Relaxed structures: Cmc21 Al4CO4(110) on Fddd Ag2SO4(001)

2 cells of Al4CO4(110) on 3 of Ag2SO4(001), with [1-12] along [310]; the film is strained by −0.9% and −4.5% in the plane and +2.2% along its normal. The learned potential PET-MAD placed the film on the substrate, for up to three pairs of terminations. DFT then relaxed up to 6 Å on each side of the interface, with the rest of the substrate held and the rest of the film rigid, and the same atoms of each slab alone.

The interface (36 Ag, 64 Al, 16 C, 136 O and 18 S atoms), relaxed in r2SCAN+rVV10:
270
Lattice="-8.6615 -5.0776 0 8.6615 -5.0776 0 0 0 51.84" pbc="T T F"
O 2.289 -8.506 6.513
O -5.182 -6.733 6.514
O 0.593 -6.733 6.514
O -0.598 -3.429 6.513
O 5.176 -3.429 6.513
O -2.294 -1.655 6.514
S -4.33 -7.616 7.343
S 1.445 -7.616 7.343
S -1.443 -2.538 7.343
Ag -7.146 -5.847 7.436
Ag -1.372 -5.847 7.436
Ag 4.402 -5.847 7.436
Ag -4.394 -4.269 7.442
Ag 1.38 -4.269 7.442
Ag 7.154 -4.269 7.442
O 0.577 -8.482 8.217
O -3.454 -6.748 8.205
O 2.321 -6.748 8.205
O -2.311 -3.404 8.217
O 3.464 -3.404 8.217
O -0.567 -1.671 8.205
O -6.628 -5.943 9.804
O -0.854 -5.943 9.804
O 4.92 -5.943 9.804
O -4.922 -4.21 9.805
O 0.853 -4.21 9.805
O 6.627 -4.21 9.805
Ag 0.043 -8.341 10.588
Ag -2.936 -6.881 10.581
Ag 2.838 -6.881 10.581
Ag -2.844 -3.263 10.588
Ag 2.93 -3.263 10.588
Ag -0.049 -1.803 10.581
S -5.774 -5.077 10.657
S 0 -5.077 10.657
S 5.774 -5.077 10.657
O -4.93 -5.945 11.518
O 0.844 -5.945 11.518
O 6.618 -5.945 11.518
O -6.618 -4.21 11.518
O -0.844 -4.21 11.518
O 4.93 -4.21 11.518
O -0.599 -8.484 12.955
O -2.288 -6.749 12.955
O 3.487 -6.749 12.955
O -3.487 -3.407 12.955
O 2.288 -3.407 12.955
O 0.6 -1.671 12.955
S -1.444 -7.616 13.814
Ag -4.331 -5.776 13.814
Ag 1.444 -5.776 13.814
Ag 7.218 -5.776 13.814
Ag -7.218 -4.38 13.814
Ag -1.444 -4.38 13.814
Ag 4.331 -4.38 13.814
S -4.331 -2.539 13.814
S 1.444 -2.539 13.814
O -2.288 -8.484 14.672
O -0.599 -6.749 14.672
O 5.175 -6.749 14.672
O -5.175 -3.407 14.672
O 0.6 -3.407 14.672
O 2.288 -1.671 14.672
O 0.844 -9.287 16.109
O -3.731 -5.945 16.109
O 2.043 -5.945 16.109
O -2.043 -4.21 16.109
O 3.731 -4.21 16.109
O -0.844 -0.868 16.109
Ag -2.887 -8.314 16.968
Ag 2.887 -8.314 16.968
Ag 0 -6.918 16.968
S -2.887 -5.078 16.968
S 2.887 -5.078 16.968
Ag 0 -3.237 16.968
Ag -2.887 -1.841 16.968
Ag 2.887 -1.841 16.968
S 0 0 16.968
O -0.844 -9.287 17.826
O -2.043 -5.945 17.826
O 3.731 -5.945 17.826
O -3.731 -4.21 17.826
O 2.043 -4.21 17.826
O 0.844 -0.868 17.826
O -5.047 -6.76 19.217
O -0.714 -3.338 19.248
O 2.497 -8.419 19.321
O 0.69 -6.791 19.323
O 5.349 -3.38 19.305
O -2.494 -1.654 19.267
S -4.253 -7.637 20.123
Ag -7.123 -5.865 20.055
Ag -1.4 -5.738 20.077
S -1.558 -2.452 20.088
S 1.568 -7.631 20.171
Ag -4.285 -4.455 20.213
Ag 1.448 -4.287 20.159
Ag -1.437 -9.3 20.318
Ag 4.259 -5.772 20.347
O -0.69 -1.496 20.841
O 0.722 -8.648 20.917
O 3.543 -3.449 20.912
O -3.463 -6.733 21.025
O -2.327 -3.313 21.033
O 2.292 -6.803 21.15
O -6.439 -6.279 22.243
O 5.758 -5.016 22.303
O 0.385 -3.956 22.292
O -0.704 -6.103 22.363
O -5.31 -4.229 22.868
Ag -0.299 -1.647 23.049
Ag 0.413 -8.427 23.053
Ag -2.611 -7.25 23.209
S -0.117 -5.006 23.159
Ag -3.178 -3.462 23.218
S -5.767 -5.598 23.343
S 5.556 -5.229 23.742
O -4.655 -6.335 23.922
O 0.988 -5.498 24.038
O 4.141 -5.064 24.113
O -1.232 -4.513 24.084
O 6.061 -6.542 24.179
O -6.805 -5.291 24.41
O 6.394 -4.161 24.456
Ag 3.152 -7.843 24.593
O -0.067 -7.763 25.017
O 0.249 -2.55 25.006
Ag 3.245 -3.549 25.34
Al 0.761 -6.369 25.701
Al -0.769 -3.709 25.806
Al 1.051 -1.215 25.772
Al -1.06 -8.911 25.877
O 2.345 -6.868 26.29
O 2.472 -1.961 26.465
O -2.013 -2.772 26.748
C -0.168 -0.161 26.822
O -2.068 -7.824 26.893
C -0.207 -5.206 26.862
O -3.245 -5.292 27.067
O 5.487 -5.273 27.107
Al -1.794 -6.144 27.518
Al -3.37 -3.663 27.461
Al 5.228 -3.66 27.536
Al -1.742 -1.117 27.494
Al 2.662 -6.998 28.036
Al 2.676 -1.945 28.189
Al 0.78 -9.621 28.311
Al 0.788 -4.559 28.334
O -6.323 -5.352 28.709
O 2.357 -5.359 28.677
C -4.486 -2.904 28.74
O 1.259 -7.905 28.751
O 1.239 -2.84 28.81
C 4.167 -2.935 28.858
O -1.917 -6.384 29.335
O -1.889 -1.356 29.318
Al 3.34 -4.362 29.791
Al -5.304 -4.319 29.753
O 0.002 -9.649 29.917
O 0.021 -4.606 29.941
Al 5.182 -6.96 29.961
Al -3.48 -6.946 29.991
Al 0.829 -8.188 30.527
O -4.269 -5.455 30.561
O 4.386 -5.495 30.566
Al 0.816 -3.139 30.558
Al -0.968 -5.765 30.744
Al -0.96 -0.683 30.731
O 2.372 -3.774 31.188
O -6.267 -3.729 31.166
O -3.095 -7.252 31.761
C -0.154 -7.159 31.75
O -1.947 -4.719 31.839
O 6.715 -4.719 31.839
O -3.095 -2.174 31.761
C -0.154 -2.082 31.75
Al -3.517 -5.518 32.177
Al 5.144 -5.518 32.177
Al -1.679 -8.136 32.431
Al -1.679 -3.058 32.431
Al -5.997 -3.845 32.951
Al 2.664 -3.845 32.951
Al 0.815 -6.472 33.202
Al 0.815 -1.394 33.202
O 2.385 -7.266 33.544
O 2.385 -2.188 33.544
C -4.474 -4.827 33.627
C 4.187 -4.827 33.627
O -7.412 -4.741 33.619
O 1.25 -4.741 33.619
O -1.943 -8.242 34.213
O -1.943 -3.164 34.213
Al -5.288 -6.23 34.629
Al 3.374 -6.23 34.629
O 0.064 -6.501 34.817
Al -3.503 -3.797 34.844
Al 5.159 -3.797 34.844
O 0.064 -1.424 34.817
O -4.296 -7.394 35.435
O 4.366 -7.394 35.435
Al -7.814 -5.009 35.4
Al 0.847 -5.009 35.4
Al -0.955 -7.649 35.61
Al -0.955 -2.572 35.61
O -6.25 -5.619 36.031
O 2.412 -5.619 36.031
C -0.154 -9.062 36.61
O -3.095 -4.078 36.62
O 5.566 -4.078 36.62
C -0.154 -3.985 36.61
O -1.947 -6.622 36.698
O -1.947 -1.545 36.698
Al -3.517 -7.421 37.036
Al -3.517 -2.343 37.036
Al -1.679 -4.962 37.291
Al 6.982 -4.962 37.291
Al -5.997 -5.748 37.81
Al 2.664 -5.748 37.81
Al 0.815 -8.375 38.061
Al 0.815 -3.297 38.061
O -6.276 -4.091 38.403
O 2.385 -4.091 38.403
C -4.474 -6.73 38.487
C 4.187 -6.73 38.487
O 1.25 -6.644 38.478
O 1.25 -1.567 38.478
O -1.943 -5.067 39.072
O 6.719 -5.067 39.072
Al 3.374 -8.131 39.506
Al 3.374 -3.053 39.506
O 0.053 -8.402 39.663
Al -3.5 -5.702 39.721
Al 5.161 -5.702 39.721
O 0.053 -3.325 39.663
Al 0.848 -6.925 40.258
O -4.321 -4.232 40.326
O 4.341 -4.232 40.326
Al 0.848 -1.848 40.258
Al -0.968 -9.545 40.465
Al -0.968 -4.468 40.465
O 2.426 -7.481 40.905
O 2.426 -2.403 40.905
C -0.159 -5.89 41.432
C -0.159 -0.812 41.432
O -1.97 -8.515 41.525
O -3.083 -5.974 41.49
O 5.579 -5.974 41.49
O -1.97 -3.437 41.525
Al -3.509 -4.242 41.917
Al 5.153 -4.242 41.917
Al -1.639 -6.877 42.181
Al -1.639 -1.8 42.181
Al 2.53 -7.721 42.716
Al 2.53 -2.643 42.716
Al -7.791 -5.145 42.769
Al 0.87 -5.145 42.769
O 1.116 -8.607 43.165
O 1.116 -3.529 43.165
O -6.383 -6.039 43.366
O 2.279 -6.039 43.366
C -4.511 -3.546 43.396
C 4.151 -3.546 43.396
O -1.909 -6.942 43.881
O -1.909 -1.865 43.881
Al -5.144 -5.109 44.233
Al 3.517 -5.109 44.233
Al -3.465 -7.365 44.393
Al -3.465 -2.287 44.393
O -4.328 -6.172 45.261
O 4.333 -6.172 45.261

The strained slab of Cmc21 Al4CO4(110) alone (64 Al, 16 C and 64 O atoms), relaxed in r2SCAN+rVV10:
144
Lattice="-8.6615 -5.0776 0 8.6615 -5.0776 0 0 0 33.6" pbc="T T F"
O 0.034 -7.717 6.662
O 0.034 -2.64 6.662
Al 0.897 -6.524 7.532
Al 0.898 -1.446 7.532
Al -0.787 -8.772 7.691
Al -0.787 -3.694 7.691
O 2.451 -6.945 8.045
O 2.451 -1.867 8.046
O -2.037 -7.838 8.544
C -0.168 -5.263 8.521
O -2.037 -2.76 8.544
C -0.168 -0.185 8.521
O -3.209 -5.272 8.74
O 5.452 -5.272 8.739
Al -1.794 -6.154 9.2
Al -3.432 -3.662 9.167
Al 5.23 -3.662 9.167
Al -1.794 -1.076 9.2
Al 2.703 -7.013 9.75
Al 2.703 -1.936 9.75
Al 0.835 -9.654 10.011
Al 0.835 -4.576 10.011
O 1.262 -7.921 10.436
O -6.288 -5.374 10.401
O 2.373 -5.375 10.401
O 1.261 -2.843 10.435
C -4.477 -2.921 10.489
C 4.184 -2.921 10.489
O -1.898 -6.39 11.009
O -1.898 -1.312 11.009
Al -5.293 -4.341 11.463
Al 3.368 -4.34 11.463
O 0.024 -9.665 11.596
O 0.024 -4.588 11.596
Al -3.47 -6.956 11.664
Al 5.191 -6.956 11.664
Al 0.839 -8.196 12.209
O -4.253 -5.473 12.25
O 4.408 -5.473 12.25
Al 0.839 -3.118 12.209
Al -0.946 -5.759 12.42
Al -0.946 -0.682 12.42
O -6.267 -3.747 12.856
O 2.394 -3.747 12.857
O -3.073 -7.25 13.441
C -0.133 -7.157 13.43
O -3.073 -2.172 13.441
C -0.133 -2.079 13.43
O -1.925 -4.717 13.518
O 6.737 -4.717 13.518
Al -3.496 -5.515 13.857
Al 5.166 -5.515 13.857
Al -1.657 -8.133 14.111
Al -1.657 -3.056 14.111
Al -5.975 -3.842 14.63
Al 2.686 -3.842 14.63
Al 0.837 -6.469 14.882
Al 0.837 -1.392 14.882
O 2.407 -7.263 15.224
O 2.407 -2.186 15.224
C -4.452 -4.825 15.307
C 4.209 -4.825 15.307
O -7.39 -4.739 15.299
O 1.271 -4.739 15.299
O -1.921 -8.239 15.893
O -1.921 -3.162 15.893
Al -5.266 -6.228 16.308
Al 3.396 -6.228 16.308
O 0.086 -6.499 16.497
Al -3.481 -3.794 16.523
Al 5.181 -3.794 16.523
O 0.086 -1.421 16.497
O -4.274 -7.392 17.114
O 4.388 -7.392 17.114
Al -7.792 -5.006 17.08
Al 0.869 -5.006 17.08
Al -0.933 -7.647 17.289
Al -0.933 -2.569 17.289
O -6.228 -5.617 17.711
O 2.434 -5.617 17.711
C -0.133 -9.06 18.289
O -3.073 -4.075 18.3
O 5.588 -4.075 18.3
C -0.133 -3.982 18.289
O -1.925 -6.62 18.378
O -1.925 -1.542 18.378
Al -3.496 -7.419 18.716
Al -3.496 -2.341 18.716
Al -1.657 -4.959 18.971
Al 7.004 -4.959 18.971
Al -5.975 -5.746 19.489
Al 2.686 -5.746 19.489
Al 0.837 -8.372 19.741
Al 0.837 -3.295 19.741
O -6.254 -4.089 20.083
O 2.407 -4.089 20.083
C -4.452 -6.728 20.166
C 4.209 -6.728 20.166
O 1.271 -6.642 20.158
O 1.271 -1.564 20.158
O -1.921 -5.065 20.752
O 6.741 -5.065 20.752
Al 3.396 -8.129 21.186
Al 3.396 -3.051 21.186
O 0.074 -8.4 21.343
O 0.074 -3.322 21.343
Al -3.478 -5.7 21.401
Al 5.183 -5.7 21.401
Al 0.87 -6.923 21.937
Al 0.87 -1.845 21.937
O -4.299 -4.23 22.006
O 4.362 -4.23 22.006
Al -0.946 -9.543 22.145
Al -0.946 -4.465 22.145
O 2.448 -7.478 22.585
O 2.448 -2.401 22.585
C -0.138 -5.887 23.112
C -0.138 -0.81 23.112
O -1.948 -8.512 23.204
O -3.061 -5.972 23.17
O 5.601 -5.972 23.17
O -1.948 -3.435 23.204
Al -3.487 -4.239 23.596
Al 5.175 -4.239 23.596
Al -1.618 -6.875 23.861
Al -1.618 -1.797 23.861
Al 2.552 -7.719 24.395
Al -7.769 -5.143 24.449
Al 0.892 -5.143 24.449
Al 2.552 -2.641 24.395
O 1.138 -8.604 24.844
O 1.138 -3.527 24.844
O -6.361 -6.037 25.045
O 2.301 -6.037 25.045
C -4.489 -3.543 25.076
C 4.173 -3.543 25.076
O -1.887 -6.94 25.561
O -1.887 -1.862 25.561
Al -5.122 -5.107 25.913
Al 3.539 -5.107 25.913
Al -3.443 -7.362 26.073
Al -3.443 -2.285 26.073
O -4.306 -6.169 26.941
O 4.355 -6.17 26.941
